Relaxed structures: R-3m MoB2(01-12) on P42/mnm SnO2(110)

3 cells of MoB2(01-12) on 3 of SnO2(110), with [20-2-1] along [1-11]; the film is strained by +4.2% and −4.4% in the plane and +0.4% along its normal. The learned potential PET-MAD placed the film on the substrate, for up to three pairs of terminations. DFT then relaxed up to 6 Å on each side of the interface, with the rest of the substrate held and the rest of the film rigid, and the same atoms of each slab alone.

The interface (60 B, 30 Mo, 72 O and 36 Sn atoms), relaxed in r2SCAN+rVV10:
198
Lattice="3.2048 6.7203 0 -6.4097 6.7203 0 0 0 46.08" pbc="T T F"
O -0.001 0 6.825
O -3.206 6.721 6.825
O -0.001 6.721 6.825
O -1.602 2.111 7.998
O -1.603 4.6 7.995
O 1.602 4.6 7.995
Sn -4.808 6.716 7.99
Sn -1.603 6.716 7.99
Sn 1.602 6.716 7.99
O -4.807 8.831 7.998
O -1.602 8.831 7.998
O -1.603 11.32 7.995
Sn -0.001 3.356 8.26
Sn -3.206 10.076 8.26
Sn -0.001 10.076 8.26
O -3.203 6.716 9.438
O 0.001 6.716 9.438
O -3.203 13.437 9.438
O 0 3.359 10.253
O -3.205 10.08 10.253
O 0 10.08 10.253
O -4.807 5.403 11.532
O -1.603 5.403 11.532
O 1.602 5.403 11.532
Sn -3.205 6.718 11.484
Sn 0 6.718 11.484
O -4.807 8.033 11.531
O -1.602 8.033 11.531
O 1.603 8.033 11.531
Sn -3.205 13.438 11.484
Sn -1.603 3.358 11.573
Sn 1.602 3.358 11.573
Sn -1.603 10.078 11.573
O -3.205 3.36 12.83
O 0 3.36 12.83
O -3.205 10.08 12.83
O 0 0 13.578
O -3.205 6.72 13.578
O 0 6.72 13.578
O -1.602 2.054 14.884
Sn -3.205 3.36 14.884
Sn 0 3.36 14.884
O -1.602 4.666 14.884
O 1.602 4.666 14.884
Sn -4.807 6.72 14.884
Sn -1.602 6.72 14.884
Sn 1.602 6.72 14.884
O -4.807 8.774 14.884
O -1.602 8.774 14.884
Sn -3.205 10.08 14.884
O -1.602 11.386 14.884
O 0 0 16.19
O -3.205 6.72 16.19
O 0 6.72 16.19
O -3.205 3.36 16.938
O 0 3.36 16.938
O -3.205 10.08 16.938
Sn 0 0 18.244
Sn -1.602 3.36 18.244
Sn 1.602 3.36 18.244
O -4.807 5.414 18.244
O -1.602 5.414 18.244
O 1.602 5.414 18.244
Sn -3.205 6.72 18.244
Sn 0 6.72 18.244
O -4.807 8.026 18.244
O -1.602 8.026 18.244
O 1.602 8.026 18.244
Sn -1.602 10.08 18.244
O -3.205 3.36 19.55
O 0 3.36 19.55
O -3.205 10.08 19.55
O 0 0 20.298
O -3.205 6.72 20.298
O 0 6.72 20.298
Sn 0.016 3.387 21.533
O -1.618 2.103 21.647
O 1.619 4.696 21.611
Sn -1.635 6.743 21.59
Sn 1.626 6.758 21.591
O -4.796 8.794 21.571
O -1.616 8.8 21.609
Sn -3.209 10.102 21.609
Sn -0.032 10.11 21.575
O -1.62 11.416 21.61
O -1.619 4.68 21.669
Sn -4.823 6.748 21.689
O -0.005 6.773 22.84
O -0.041 0.08 22.998
O -3.209 6.804 22.993
O 0.101 3.357 23.531
O -3.208 10.065 23.71
O -0.128 10.122 23.663
Sn -1.589 3.412 24.588
O -4.94 5.381 24.848
O -1.533 5.428 24.79
Sn -0.034 6.785 24.82
Sn 1.61 3.448 24.936
O 1.467 8.134 24.934
O 1.512 5.479 25.103
Sn -3.234 6.727 25.122
O -1.533 8.1 25.149
O -4.811 8.16 25.141
Sn -1.669 10.12 25.081
Sn -0.053 0.059 25.188
O -0.128 3.472 26.015
O -3.218 3.695 26.488
O -3.36 9.963 26.509
Mo -5.418 7.885 27.55
Mo -1.01 3.495 27.734
Mo -3.213 5.732 27.706
B -3.672 9.452 27.898
B -0.265 10.172 27.908
B -1.235 1.323 28.044
B -5.512 5.792 28.031
B -1.693 7.055 28.443
B 0.496 4.784 28.619
B -3.282 7.787 28.625
B 1.08 3.174 28.707
B 2.788 6.704 28.732
B -1.498 11.192 28.74
B -1.159 5.45 28.844
B 0.666 8.96 28.763
Mo 0.538 6.819 29.384
Mo -1.591 9.066 29.392
Mo -3.736 11.325 29.407
Mo -0.465 2.016 30.092
Mo -2.621 4.263 30.126
Mo -4.742 6.508 30.081
B 0.421 8.801 30.548
B -1.709 11.037 30.54
B 2.577 6.563 30.554
B -3.132 7.865 30.617
B 1.164 3.35 30.653
B -1.006 5.588 30.709
B -2.678 6.218 31.33
B -4.793 8.442 31.325
B -0.527 3.953 31.35
B 1.311 7.52 31.401
B -0.841 9.756 31.407
B -2.955 12.006 31.404
Mo 1.109 5.313 31.876
Mo -1.023 7.558 31.881
Mo -3.167 9.797 31.87
Mo 0.124 0.507 32.632
Mo -2.013 2.748 32.632
Mo -4.149 4.988 32.632
B 0.998 7.273 33.109
B -1.138 9.513 33.109
B -3.275 11.753 33.109
B -0.38 4.088 33.181
B -2.517 6.328 33.181
B -4.654 8.568 33.181
B 0.055 2.457 33.87
B -2.082 4.697 33.87
B 1.876 5.994 33.943
B -4.218 6.937 33.87
B -0.26 8.235 33.943
B -2.397 10.475 33.943
Mo 1.686 3.8 34.42
Mo -0.45 6.04 34.42
Mo -2.587 8.28 34.42
Mo 1.781 7.945 35.173
Mo -0.356 10.185 35.173
Mo -2.492 12.425 35.173
B 1.568 5.745 35.65
B -0.568 7.985 35.65
B -2.705 10.225 35.65
B 0.212 2.59 35.714
B -1.925 4.83 35.714
B -4.061 7.07 35.714
B -1.478 3.188 36.359
B -3.614 5.428 36.359
B -5.751 7.668 36.359
B 0.316 6.711 36.51
B -1.82 8.951 36.51
B -3.957 11.191 36.51
Mo 0.142 4.532 36.956
Mo -1.995 6.772 36.956
Mo -4.131 9.013 36.956
Mo 2.366 6.448 37.653
Mo 0.23 8.688 37.653
Mo -1.907 10.928 37.653
B -1.336 3.326 38.329
B -3.473 5.566 38.329
B -5.609 7.807 38.329
B 0.129 6.582 38.375
B -2.007 8.822 38.375
B -4.144 11.062 38.375
B -0.788 1.738 38.587
B -2.925 3.978 38.587
B -5.061 6.218 38.587
B 0.927 5.237 39.048
B -1.21 7.477 39.048
B -3.346 9.717 39.048
Mo 0.788 3.076 39.353
Mo -1.348 5.316 39.353
Mo -3.485 7.557 39.353

The strained slab of R-3m MoB2(01-12) alone (60 B and 30 Mo atoms), relaxed in r2SCAN+rVV10:
90
Lattice="3.2048 6.7203 0 -6.4097 6.7203 0 0 0 25.6" pbc="T T F"
Mo -1.147 3.693 7.008
Mo -3.283 5.933 7.008
Mo -5.42 8.173 7.008
B -1.306 1.516 7.256
B -3.442 3.756 7.256
B -5.579 5.996 7.256
B 0.41 5.005 7.728
B -1.727 7.245 7.728
B -3.863 9.485 7.728
B 2.697 6.878 7.914
B 0.56 9.118 7.914
B -1.576 11.358 7.914
B 0.936 3.406 8.055
B -1.201 5.646 8.055
B -3.337 7.886 8.055
Mo 0.465 6.998 8.653
Mo -1.672 9.238 8.653
Mo -3.808 11.478 8.653
Mo -0.541 2.191 9.372
Mo -2.678 4.431 9.372
Mo -4.814 6.671 9.372
B 2.495 6.734 9.806
B 0.358 8.974 9.806
B -1.779 11.214 9.806
B 1.071 3.53 9.962
B -1.065 5.77 9.962
B -3.202 8.01 9.962
B -0.603 4.133 10.617
B -2.74 6.373 10.617
B -4.877 8.613 10.617
B 1.242 7.697 10.664
B -0.894 9.937 10.664
B -3.031 12.177 10.664
Mo 1.034 5.492 11.144
Mo -1.102 7.732 11.144
Mo -3.239 9.972 11.144
Mo 0.049 0.681 11.904
Mo -2.087 2.921 11.904
Mo -4.224 5.162 11.904
B 0.924 7.447 12.38
B -1.213 9.687 12.38
B -3.349 11.928 12.38
B -0.455 4.262 12.453
B -2.591 6.502 12.453
B -4.728 8.742 12.453
B -0.02 2.631 13.142
B -2.156 4.871 13.142
B -4.293 7.111 13.142
B 1.802 6.168 13.215
B -0.334 8.409 13.215
B -2.471 10.649 13.215
Mo 1.612 3.974 13.692
Mo -0.525 6.214 13.692
Mo -2.661 8.454 13.692
Mo 1.706 8.119 14.445
Mo -0.43 10.359 14.445
Mo -2.567 12.599 14.445
B 1.494 5.919 14.922
B -0.643 8.159 14.922
B -2.779 10.399 14.922
B 0.138 2.764 14.986
B -1.999 5.004 14.986
B -4.136 7.244 14.986
B -1.552 3.362 15.631
B -3.688 5.602 15.631
B -5.825 7.842 15.631
B 0.242 6.885 15.782
B -1.894 9.125 15.782
B -4.031 11.365 15.782
Mo 0.068 4.706 16.227
Mo -2.069 6.946 16.227
Mo -4.205 9.187 16.227
Mo 2.292 6.622 16.925
Mo 0.156 8.862 16.925
Mo -1.981 11.102 16.925
B -1.411 3.5 17.601
B -3.547 5.74 17.601
B 0.055 6.755 17.646
B -5.684 7.981 17.601
B -2.082 8.995 17.646
B -4.218 11.236 17.646
B -0.862 1.912 17.858
B -2.999 4.152 17.858
B -5.136 6.392 17.858
B 0.852 5.411 18.319
B -1.284 7.651 18.319
B -3.421 9.891 18.319
Mo 0.714 3.25 18.625
Mo -1.422 5.49 18.625
Mo -3.559 7.731 18.625
